Relaxed surfaces of Cu2HgGeTe3S (Cm)

Miller indices refer to the conventional cell with roughly a = 8.6 Å, b = 8.6 Å, c = 7.2 Å, beta = 125.6°. A slab's termination, or an adsorbate's site, needn't be the most stable one. Unless it was free, the lattice is the bulk crystal's, which may come from another functional.

A (001) slab with H added as an adsorbate (4 Cu, 2 Ge, 1 H, 2 Hg, 2 S and 6 Te atoms), relaxed in RPBE with the first 11 atoms held:
17
Lattice="6.1857 0 0 -0.0076 6.1857 0 0 0 26.1097" pbc="T T F"
Cu 1.451 4.589 7.096
Te 5.803 2.995 7.306
Te 3.316 6.149 7.321
Hg 1.523 1.525 8.964
Ge 4.527 4.533 9.086
S 3.221 3.225 10.524
Te 6.061 6.068 10.704
Cu 4.569 1.825 11.805
Cu 1.819 4.572 11.805
Te 3.072 0.2 13.253
Te 0.196 3.072 13.253
Hg 4.243 4.219 14.658
Ge 1.336 1.346 15.154
Te 2.795 3.065 16.771
Cu 4.591 1.431 17.105
S 0.041 0.02 17.238
H 0.78 0.642 18.191

A (001) slab with H added as an adsorbate (4 Cu, 2 Ge, 1 H, 2 Hg, 2 S and 6 Te atoms), relaxed in RPBE with the first 11 atoms held:
17
Lattice="6.1857 0 0 -0.0076 6.1857 0 0 0 26.1097" pbc="T T F"
Te 2.92 3.001 6.876
Cu 4.82 1.451 6.954
S 0.289 0.106 7.264
Ge 1.492 1.49 8.619
Hg 4.587 4.588 8.656
Te 3.072 0.2 10.357
Te 0.196 3.072 10.357
Cu 4.569 1.825 11.805
Cu 1.819 4.572 11.805
Te 6.061 6.068 12.906
S 3.221 3.225 13.086
H 2.433 2.416 13.847
Ge 4.557 4.558 14.839
Hg 0.898 0.948 15.353
Te 3.2 6.136 16.709
Te 5.697 2.935 16.831
Cu 1.418 4.463 16.863

A (010) slab with Ge2Hg4S2Te8 beyond the crystal's formula (8 Cu, 6 Ge, 8 Hg, 6 S and 20 Te atoms), relaxed in r2SCAN+rVV10:
48
Lattice="8.4527 0 0 0.1826 11.523 0 0 0 31.2493" pbc="T T F"
Te 4.041 10.122 8.33
Hg 3.344 1.192 8.669
Te 2.774 3.799 9.014
Te 6.625 10.201 9.189
Te 4.503 7.047 11.24
Te 0.309 1.234 11.256
S 8.292 7.324 11.311
Ge 2.387 2.894 11.394
Ge 6.515 8.736 11.363
S 4.117 1.426 11.575
Hg 2.132 8.378 11.725
Hg 6.408 2.53 11.836
Cu 8.419 6.135 13.215
Te 2.08 4.655 13.298
Cu 4.162 0.181 13.416
Te 6.474 10.328 13.425
Te 6.34 4.675 13.595
Cu 4.188 6.106 13.635
Te 2.193 10.391 13.642
Cu 8.339 0.375 13.662
Te 4.368 1.443 15.625
S 8.27 1.54 15.625
Ge 6.498 3.009 15.625
Hg 2.047 3.06 15.625
Te 0.317 7.068 15.625
S 4.149 7.225 15.625
Hg 6.399 8.62 15.625
Ge 2.382 8.697 15.625
Cu 8.339 0.375 17.587
Cu 4.188 6.106 17.615
Te 2.193 10.391 17.607
Te 6.34 4.675 17.655
Cu 4.162 0.181 17.833
Te 6.474 10.328 17.824
Te 2.08 4.655 17.952
Cu 8.419 6.135 18.035
Hg 6.408 2.53 19.413
Hg 2.132 8.378 19.525
S 4.117 1.426 19.674
Ge 2.387 2.894 19.855
S 8.292 7.324 19.939
Ge 6.515 8.736 19.886
Te 0.309 1.234 19.993
Te 4.503 7.047 20.009
Te 6.625 10.201 22.06
Te 2.774 3.799 22.236
Hg 3.344 1.192 22.58
Te 4.041 10.122 22.919

A (010) slab with Ge2Hg2S2Te6 beyond the crystal's formula (8 Cu, 6 Ge, 6 Hg, 6 S and 18 Te atoms), relaxed in r2SCAN+rVV10:
44
Lattice="8.4527 0 0 0.1826 11.523 0 0 0 27.2617" pbc="T T F"
Te 2.617 4.079 7.258
Te 5.119 4.983 7.717
Ge 6.865 8.628 8.89
Te 0.264 1.115 9.261
S 8.33 6.818 9.288
S 4.154 1.166 9.399
Ge 2.427 2.606 9.422
Hg 6.299 2.551 9.602
Te 4.635 7.071 9.577
Hg 1.886 8.051 9.886
Te 6.651 10.018 11.225
Cu 0.151 5.806 11.291
Cu 4.571 11.506 11.291
Te 2.27 4.334 11.376
Cu 0.057 0.066 11.637
Te 2.41 10.142 11.592
Te 6.516 4.374 11.692
Cu 4.376 5.776 11.796
Te 4.521 1.051 13.631
S 8.417 1.192 13.631
Ge 6.635 2.628 13.631
Hg 2.213 2.681 13.631
Te 0.426 6.88 13.631
S 4.333 7.083 13.631
Ge 2.514 8.464 13.631
Hg 6.602 8.652 13.631
Cu 4.376 5.776 15.466
Cu 0.057 0.066 15.625
Te 6.516 4.374 15.57
Te 2.41 10.142 15.669
Te 2.27 4.334 15.886
Cu 0.151 5.806 15.971
Te 6.651 10.018 16.037
Cu 4.571 11.506 15.97
Hg 1.886 8.051 17.375
Hg 6.299 2.551 17.659
Te 4.635 7.071 17.685
Ge 2.427 2.606 17.84
S 4.154 1.166 17.862
Te 0.264 1.115 18.001
S 8.33 6.818 17.973
Ge 6.865 8.628 18.372
Te 5.119 4.983 19.545
Te 2.617 4.079 20.004

A (010) slab with GeHgSTe beyond the crystal's formula (6 Cu, 4 Ge, 4 Hg, 4 S and 10 Te atoms), relaxed in r2SCAN+rVV10:
28
Lattice="7.0918 0 0 -2.1633 6.8671 0 0 0 27.002" pbc="T T F"
Ge 3.764 0.189 6.813
Te 1.829 4.336 7.048
S 6.008 0.581 7.259
Hg -0.504 2.999 7.518
Te 2.381 0.905 9.045
Cu 7.084 0.002 9.145
Te 4.81 4.324 9.336
Cu 2.38 3.445 9.422
S 1.359 4.122 11.34
Hg 1.46 6.792 11.305
Ge -0.854 3.496 11.372
Te 6.288 0.855 11.451
Cu 2.417 3.451 13.218
Te 4.805 4.352 13.396
Te 2.34 0.918 13.606
Cu 7.044 0.017 13.784
Ge 3.774 0.062 15.63
Te 1.66 4.289 15.551
S 5.986 0.689 15.662
Hg -1.004 3.359 15.697
Cu 7.008 0.011 17.58
Te 2.346 0.891 17.666
Cu 2.457 3.435 17.857
Te 4.845 4.339 17.957
Hg 1.96 6.433 19.484
S 1.381 4.014 19.743
Te 6.456 0.903 19.954
Ge -0.863 3.622 20.189

A (010) slab with Cu2Te2 beyond the crystal's formula (8 Cu, 3 Ge, 3 Hg, 3 S and 11 Te atoms), relaxed in r2SCAN+rVV10:
28
Lattice="7.0918 0 0 -2.1633 6.8671 0 0 0 27.4495" pbc="T T F"
Te 2.446 1.099 6.832
Te 4.953 4.301 7.349
Cu -1.59 6.727 7.859
Cu 2.722 3.286 8.1
Hg 3.384 0.039 9.158
Ge -0.865 3.455 9.428
Te 6.158 0.825 9.607
S 1.311 4.183 9.554
Cu 2.389 3.415 11.383
Te 4.79 4.314 11.46
Te 2.333 0.867 11.698
Cu 4.868 6.846 11.859
Ge 3.773 0.021 13.725
S 5.978 0.657 13.725
Hg -1.021 3.334 13.725
Te 1.663 4.247 13.725
Cu 4.868 6.846 15.591
Te 2.333 0.867 15.751
Te 4.79 4.314 15.989
Cu 2.389 3.415 16.067
Te 6.158 0.825 17.843
S 1.311 4.183 17.896
Ge -0.865 3.455 18.021
Hg 3.384 0.039 18.292
Cu 2.722 3.286 19.349
Cu -1.59 6.727 19.591
Te 4.953 4.301 20.101
Te 2.446 1.099 20.618

A (010) slab with Ge2S2Te6 beyond the crystal's formula (8 Cu, 6 Ge, 4 Hg, 6 S and 18 Te atoms), relaxed in r2SCAN+rVV10:
42
Lattice="8.4527 0 0 0.1826 11.523 0 0 0 27.2617" pbc="T T F"
Te 2.684 4.162 7.335
Te 5.236 4.97 7.764
S 0.197 6.821 9.156
Te 0.249 1.167 9.283
S 4.112 1.261 9.519
Ge 2.383 2.683 9.487
Hg 6.317 2.625 9.574
Te 4.592 7.08 9.556
Ge 7.046 7.738 10.206
Cu 8.478 5.925 11.249
Te 6.639 10.136 11.224
Cu 4.327 11.454 11.344
Te 2.341 9.891 11.389
Te 2.145 4.401 11.456
Cu 0.168 0.006 11.648
Te 6.41 4.386 11.735
Cu 4.253 5.841 11.776
Te 4.532 0.986 13.631
S 8.45 1.145 13.631
Hg 2.208 2.622 13.631
Ge 6.654 2.593 13.631
Te 0.312 7.02 13.631
S 4.225 7.141 13.631
Ge 2.431 8.624 13.631
Hg 6.39 8.719 13.631
Te 6.41 4.386 15.527
Cu 4.253 5.841 15.486
Cu 0.168 0.006 15.613
Te 2.145 4.401 15.805
Te 2.341 9.891 15.872
Cu 4.327 11.454 15.918
Cu 8.478 5.925 16.013
Te 6.639 10.136 16.038
Ge 7.046 7.738 17.055
S 4.112 1.261 17.742
Hg 6.317 2.625 17.688
Te 4.592 7.08 17.706
Ge 2.383 2.683 17.775
Te 0.249 1.167 17.979
S 0.197 6.821 18.106
Te 5.236 4.97 19.498
Te 2.684 4.162 19.926

A (010) slab with GeHgSTe5 beyond the crystal's formula (4 Cu, 3 Ge, 3 Hg, 3 S and 11 Te atoms), relaxed in r2SCAN+rVV10:
24
Lattice="7.0918 0 0 -2.1633 6.8671 0 0 0 27.2617" pbc="T T F"
Te 5.525 4.485 7.128
Te 1.695 0.098 7.217
Hg 1.403 6.647 9.265
Te 6.19 0.924 9.383
Ge -0.692 3.549 9.406
S 1.48 4.019 9.464
Te 4.871 4.47 11.337
Cu 2.521 3.479 11.361
Te 2.419 0.954 11.62
Cu -0.046 0.188 11.687
Ge 3.84 0.086 13.631
S 6.036 0.782 13.631
Hg -0.975 3.487 13.631
Te 1.74 4.323 13.631
Cu -0.046 0.188 15.575
Te 2.419 0.954 15.641
Cu 2.521 3.479 15.901
Te 4.871 4.47 15.925
S 1.48 4.019 17.798
Te 6.19 0.924 17.879
Ge -0.692 3.549 17.856
Hg 1.403 6.647 17.996
Te 1.695 0.098 20.045
Te 5.525 4.485 20.134

A (010) slab with Ge4Hg2S2Te10 beyond the crystal's formula (8 Cu, 8 Ge, 6 Hg, 6 S and 22 Te atoms), relaxed in r2SCAN+rVV10:
50
Lattice="8.4527 0 0 0.1826 11.523 0 0 0 31.2493" pbc="T T F"
Te 5.586 0.038 8.537
Ge 7.339 1.956 8.673
Te 2.796 3.759 8.959
Te 5.565 4.043 8.956
Te 7.443 9.472 9.019
Te 4.506 7.044 11.221
Te 0.097 1.326 11.319
Ge 2.322 2.786 11.341
Ge 6.657 8.589 11.338
S 8.316 7.046 11.414
S 3.961 1.299 11.534
Hg 6.049 2.823 11.564
Hg 2.082 8.223 11.795
Te 2.119 4.543 13.297
Cu 8.411 5.892 13.328
Te 6.396 10.29 13.331
Cu 4.06 0.12 13.401
Cu 4.147 6.129 13.631
Te 2.095 10.331 13.61
Cu 8.238 0.266 13.733
Te 6.255 4.601 13.655
Te 4.356 1.28 15.625
S 8.261 1.514 15.625
Ge 6.434 2.889 15.625
Hg 2.096 2.989 15.625
Te 0.206 7.014 15.625
S 4.06 7.253 15.625
Hg 6.356 8.648 15.625
Ge 2.248 8.668 15.625
Cu 8.238 0.266 17.516
Te 6.255 4.601 17.594
Cu 4.147 6.129 17.619
Te 2.095 10.331 17.639
Cu 4.06 0.12 17.849
Cu 8.411 5.892 17.921
Te 6.396 10.29 17.918
Te 2.119 4.543 17.953
Hg 2.082 8.223 19.454
S 3.961 1.299 19.715
Hg 6.049 2.823 19.685
S 8.316 7.046 19.835
Te 0.097 1.326 19.931
Ge 2.322 2.786 19.909
Ge 6.657 8.589 19.912
Te 4.506 7.044 20.029
Te 7.443 9.472 22.23
Te 2.796 3.759 22.29
Te 5.565 4.043 22.293
Ge 7.339 1.956 22.576
Te 5.586 0.038 22.712

A (010) slab with GeHg5STe5 beyond the crystal's formula (10 Cu, 6 Ge, 10 Hg, 6 S and 20 Te atoms), relaxed in r2SCAN+rVV10:
52
Lattice="8.4527 0 0 0.1826 11.523 0 0 0 31.2493" pbc="T T F"
Hg 2.073 1.473 8.055
Te 6.878 4.191 8.631
Hg 6.48 6.835 8.586
Te 6.615 9.49 8.992
Te 2.506 4.642 9.526
Cu 0.181 5.442 10.006
Hg 6.332 3.071 11.176
Te 0.224 1.32 11.28
Te 4.458 6.789 11.303
S 4.136 1.564 11.382
Ge 2.334 2.89 11.403
Ge 6.543 8.526 11.386
S 8.408 7.099 11.494
Hg 2.234 8.267 11.879
Cu 4.17 0.284 13.207
Te 6.466 10.352 13.272
Cu 8.502 5.899 13.391
Te 2.142 4.461 13.492
Cu 8.357 0.34 13.61
Te 6.358 4.529 13.624
Te 2.229 10.41 13.591
Cu 4.207 5.952 13.758
Te 4.443 1.214 15.625
S 8.24 1.363 15.625
Hg 2.054 2.704 15.625
Ge 6.498 2.857 15.625
Te 0.267 7.155 15.625
S 4.201 7.251 15.625
Ge 2.416 8.713 15.625
Hg 6.407 8.813 15.625
Cu 4.207 5.952 17.491
Cu 8.357 0.34 17.639
Te 6.358 4.529 17.625
Te 2.229 10.41 17.659
Te 2.142 4.461 17.757
Cu 8.502 5.899 17.858
Cu 4.17 0.284 18.042
Te 6.466 10.352 17.977
Hg 2.234 8.267 19.37
Ge 2.334 2.89 19.846
S 8.408 7.099 19.755
S 4.136 1.564 19.867
Te 4.458 6.789 19.946
Ge 6.543 8.526 19.863
Te 0.224 1.32 19.969
Hg 6.332 3.071 20.073
Cu 0.181 5.442 21.243
Te 2.506 4.642 21.724
Te 6.615 9.49 22.257
Te 6.878 4.191 22.618
Hg 6.48 6.835 22.664
Hg 2.073 1.473 23.195

A (010) slab (6 Cu, 3 Ge, 3 Hg, 3 S and 9 Te atoms), relaxed in r2SCAN+rVV10:
24
Lattice="7.0918 0 0 -2.1633 6.8671 0 0 0 26.7422" pbc="T T F"
Te 2.483 0.724 6.914
Cu 0.429 0.465 8.161
Te 1.894 4.181 8.918
Ge 1.483 6.798 9.013
S 5.772 0.796 9.327
Hg -0.589 3.357 9.566
Cu 4.836 6.847 11.032
Te 2.319 0.782 11.101
Cu 2.285 3.359 11.36
Te 4.698 4.32 11.387
Te 6.263 0.848 13.371
Ge -0.868 3.476 13.371
S 1.376 4.001 13.371
Hg 1.452 6.696 13.371
Cu 2.285 3.359 15.383
Te 4.698 4.32 15.355
Te 2.319 0.782 15.641
Cu 4.836 6.847 15.71
Hg -0.589 3.357 17.176
S 5.772 0.796 17.415
Ge 1.483 6.798 17.729
Te 1.894 4.181 17.824
Cu 0.429 0.465 18.581
Te 2.483 0.724 19.829

A (010) slab with Ge2S2Te8 beyond the crystal's formula (8 Cu, 6 Ge, 4 Hg, 6 S and 20 Te atoms), relaxed in r2SCAN+rVV10:
44
Lattice="8.4527 0 0 0.1826 11.523 0 0 0 27.2617" pbc="T T F"
Te 2.707 4.087 7.235
Te 7.616 10.357 7.742
Te 5.19 5.04 7.776
Ge 2.351 2.485 9.336
S 4.055 1.045 9.404
Te 8.315 1.009 9.368
S 8.498 6.889 9.394
Te 4.526 7.243 9.458
Ge 7.019 8.461 9.502
Hg 5.969 2.699 9.552
Te 2.278 4.312 11.266
Cu 0.157 5.758 11.285
Cu 4.293 11.41 11.336
Te 2.259 9.869 11.406
Te 6.499 10.043 11.52
Te 6.489 4.376 11.697
Cu 4.378 5.892 11.659
Cu 0.219 11.444 11.778
Te 4.408 1.019 13.631
S 8.428 1.258 13.631
Ge 6.54 2.585 13.631
Hg 2.231 2.85 13.631
Te 0.381 6.794 13.631
S 4.103 6.984 13.631
Hg 6.43 8.216 13.631
Ge 2.377 8.555 13.631
Cu 0.219 11.444 15.483
Te 6.489 4.376 15.565
Cu 4.378 5.892 15.602
Te 6.499 10.043 15.741
Te 2.259 9.869 15.855
Cu 4.293 11.41 15.926
Te 2.278 4.312 15.996
Cu 0.157 5.758 15.977
Hg 5.969 2.699 17.71
Te 4.526 7.243 17.804
Ge 7.019 8.461 17.76
S 4.055 1.045 17.857
Te 8.315 1.009 17.893
Ge 2.351 2.485 17.926
S 8.498 6.889 17.868
Te 5.19 5.04 19.486
Te 7.616 10.357 19.519
Te 2.707 4.087 20.026

A (010) slab with GeHg3STe beyond the crystal's formula (4 Cu, 3 Ge, 5 Hg, 3 S and 7 Te atoms), relaxed in r2SCAN+rVV10:
22
Lattice="7.0918 0 0 -2.1633 6.8671 0 0 0 31.2493" pbc="T T F"
Hg 4.475 4.577 9.482
Te 6.567 0.726 11.266
Ge -0.68 3.412 11.259
S 1.563 3.921 11.38
Hg 2.006 6.363 11.828
Cu 2.593 3.34 13.296
Te 4.992 4.212 13.367
Te 2.46 0.802 13.599
Cu -2.124 6.759 13.674
S 6.135 0.55 15.625
Hg -0.81 3.198 15.625
Te 1.827 4.187 15.625
Ge 1.746 6.828 15.625
Te 2.46 0.802 17.65
Cu -2.124 6.759 17.575
Te 4.992 4.212 17.882
Cu 2.593 3.34 17.953
Hg 2.006 6.363 19.421
S 1.563 3.921 19.87
Te 6.567 0.726 19.983
Ge -0.68 3.412 19.99
Hg 4.475 4.577 21.767

A (001) slab with C added as an adsorbate (1 C, 4 Cu, 2 Ge, 2 Hg, 2 S and 6 Te atoms), relaxed in RPBE with the first 11 atoms held:
17
Lattice="6.1857 0 0 -0.0076 6.1857 0 0 0 26.1097" pbc="T T F"
Cu 1.451 4.589 7.096
Te 5.803 2.995 7.306
Te 3.316 6.149 7.321
Hg 1.523 1.525 8.964
Ge 4.527 4.533 9.086
S 3.221 3.225 10.524
Te 6.061 6.068 10.704
Cu 4.569 1.825 11.805
Cu 1.819 4.572 11.805
Te 3.072 0.2 13.253
Te 0.196 3.072 13.253
Hg 5.24 5.2 14.839
Ge 1.597 1.588 15.032
C 0.28 0.44 16.105
Te 3.125 3.14 16.603
Cu 4.95 1.529 16.847
S 0.426 0.312 17.783

A (001) slab with C added as an adsorbate (1 C, 4 Cu, 2 Ge, 2 Hg, 2 S and 6 Te atoms), relaxed in RPBE with the first 11 atoms held:
17
Lattice="6.1857 0 0 -0.0076 6.1857 0 0 0 26.1097" pbc="T T F"
Cu 1.451 4.589 7.096
Te 5.803 2.995 7.306
Te 3.316 6.149 7.321
Hg 1.523 1.525 8.964
Ge 4.527 4.533 9.086
S 3.221 3.225 10.524
Te 6.061 6.068 10.704
Cu 4.569 1.825 11.805
Cu 1.819 4.572 11.805
Te 3.072 0.2 13.253
Te 0.196 3.072 13.253
Ge 1.347 1.371 15.007
Hg 4.361 4.157 14.958
Cu 4.527 0.553 15.6
C 0.078 0.176 16.227
Te 3.145 2.399 16.77
S 0.837 5.77 17.523
